Relaxed structures from a DFT study of gaseous GeF4(NMe3); name: tetrafluoro(trimethylamine)germanium

They can include metastable forms and fragments. An ion may have rearranged or come apart. Learned potentials proposed many of the starting structures.

The neutral form of GeF4(NMe3) (3 C, 4 F, 1 Ge, 9 H and 1 N atoms, singlet), relaxed in ωB97X-D3(BJ):
18
pbc="F F F"
Ge -0.997 -1.515 0.359
F -0.01 -1.647 1.783
F -1.935 -2.932 0.697
F -2.359 -0.436 0.364
F -0.379 -2.102 -1.155
C -0.315 0.825 -1.324
N 0.144 0.219 -0.052
C 1.576 -0.144 -0.17
C -0.024 1.199 1.048
H -0.19 0.099 -2.136
H -1.375 1.092 -1.235
H 0.278 1.729 -1.539
H 1.699 -0.872 -0.981
H 2.171 0.758 -0.388
H 1.915 -0.59 0.773
H 0.571 2.102 0.834
H -1.083 1.468 1.134
H 0.314 0.748 1.988

The cation of GeF4(NMe3) (3 C, 4 F, 1 Ge, 9 H and 1 N atoms, charge +1, doublet), relaxed in ωB97X-D3(BJ):
18
pbc="F F F"
Ge -3.298 0.428 -0.24
F -3.958 -0.076 1.23
F -3.81 -0.534 -1.528
F -3.579 2.066 -0.53
F -1.591 0.224 -0.114
C 1.452 1.229 -0.238
N 1.275 -0.165 0.093
C 1.213 -1.153 -0.957
C 1.099 -0.564 1.469
H 1.486 1.838 0.673
H 0.609 1.543 -0.877
H 2.384 1.344 -0.817
H 0.218 -1.629 -0.928
H 1.971 -1.931 -0.762
H 1.382 -0.686 -1.934
H 1.026 -1.655 1.546
H 1.947 -0.186 2.065
H 0.175 -0.093 1.849

The anion of GeF4(NMe3) (3 C, 4 F, 1 Ge, 9 H and 1 N atoms, charge -1, doublet), relaxed in ωB97X-D3(BJ):
18
pbc="F F F"
Ge -1.233 -1.715 0.467
F -0.828 -1.282 2.235
F -2.409 -3.01 0.846
F -2.408 -0.379 0.322
F -1.203 -2 -1.375
C -0.061 0.818 -1.393
N 0.348 0.305 -0.097
C 1.688 -0.247 -0.121
C 0.176 1.288 0.959
H 0.003 0.013 -2.139
H -1.112 1.134 -1.337
H 0.569 1.679 -1.714
H 1.741 -1.042 -0.88
H 2.458 0.524 -0.353
H 1.915 -0.695 0.858
H 0.822 2.182 0.802
H -0.878 1.6 0.989
H 0.411 0.826 1.928

The neutral form of GeF3(NMe3) (3 C, 3 F, 1 Ge, 9 H and 1 N atoms, doublet), relaxed in ωB97X-D3(BJ):
17
pbc="F F F"
Ge -1.09 -1.689 -0.127
F -2.072 -0.802 -1.28
F -1.822 -3.287 -0.285
F -1.734 -1.226 1.437
C 1.197 -0.086 1.074
N 0.228 0.151 -0.005
C 0.895 0.288 -1.306
C -0.616 1.322 0.286
H 1.779 -0.991 0.851
H 0.656 -0.234 2.018
H 1.885 0.771 1.174
H 1.571 1.161 -1.307
H 1.478 -0.62 -1.517
H 0.135 0.412 -2.089
H -1.137 1.162 1.238
H 0.007 2.232 0.349
H -1.361 1.436 -0.511

The cation of GeF3(NMe3) (3 C, 3 F, 1 Ge, 9 H and 1 N atoms, charge +1, singlet), relaxed in ωB97X-D3(BJ):
17
pbc="F F F"
Ge -1.183 -1.324 0.114
F -2.525 -0.82 -0.775
F -0.437 -2.683 -0.553
F -1.519 -1.51 1.758
C 1.319 -0.292 0.762
N 0.09 0.099 -0.008
C 0.424 0.315 -1.457
C -0.526 1.338 0.578
H 1.743 -1.207 0.328
H 1.049 -0.46 1.813
H 2.047 0.528 0.691
H 1.155 1.133 -1.526
H 0.856 -0.606 -1.87
H -0.49 0.584 -2.003
H -0.777 1.154 1.631
H 0.205 2.155 0.506
H -1.431 1.596 0.012

The anion of GeF3(NMe3) (3 C, 3 F, 1 Ge, 9 H and 1 N atoms, charge -1, singlet), relaxed in ωB97X-D3(BJ):
17
pbc="F F F"
Ge 1.146 3.527 0.397
F 0.645 2.47 1.799
F 1.75 2.146 -0.624
F -0.509 3.565 -0.358
C -0.549 -2.091 -0.724
N -0.51 -1.057 0.288
C -1.078 0.192 -0.215
C 0.852 -0.846 0.766
H -1.589 -2.266 -1.047
H 0.05 -1.832 -1.629
H -0.154 -3.038 -0.317
H -2.131 0.029 -0.498
H -0.526 0.587 -1.092
H -1.032 0.967 0.561
H 1.227 -1.773 1.233
H 1.545 -0.546 -0.048
H 0.863 -0.034 1.507
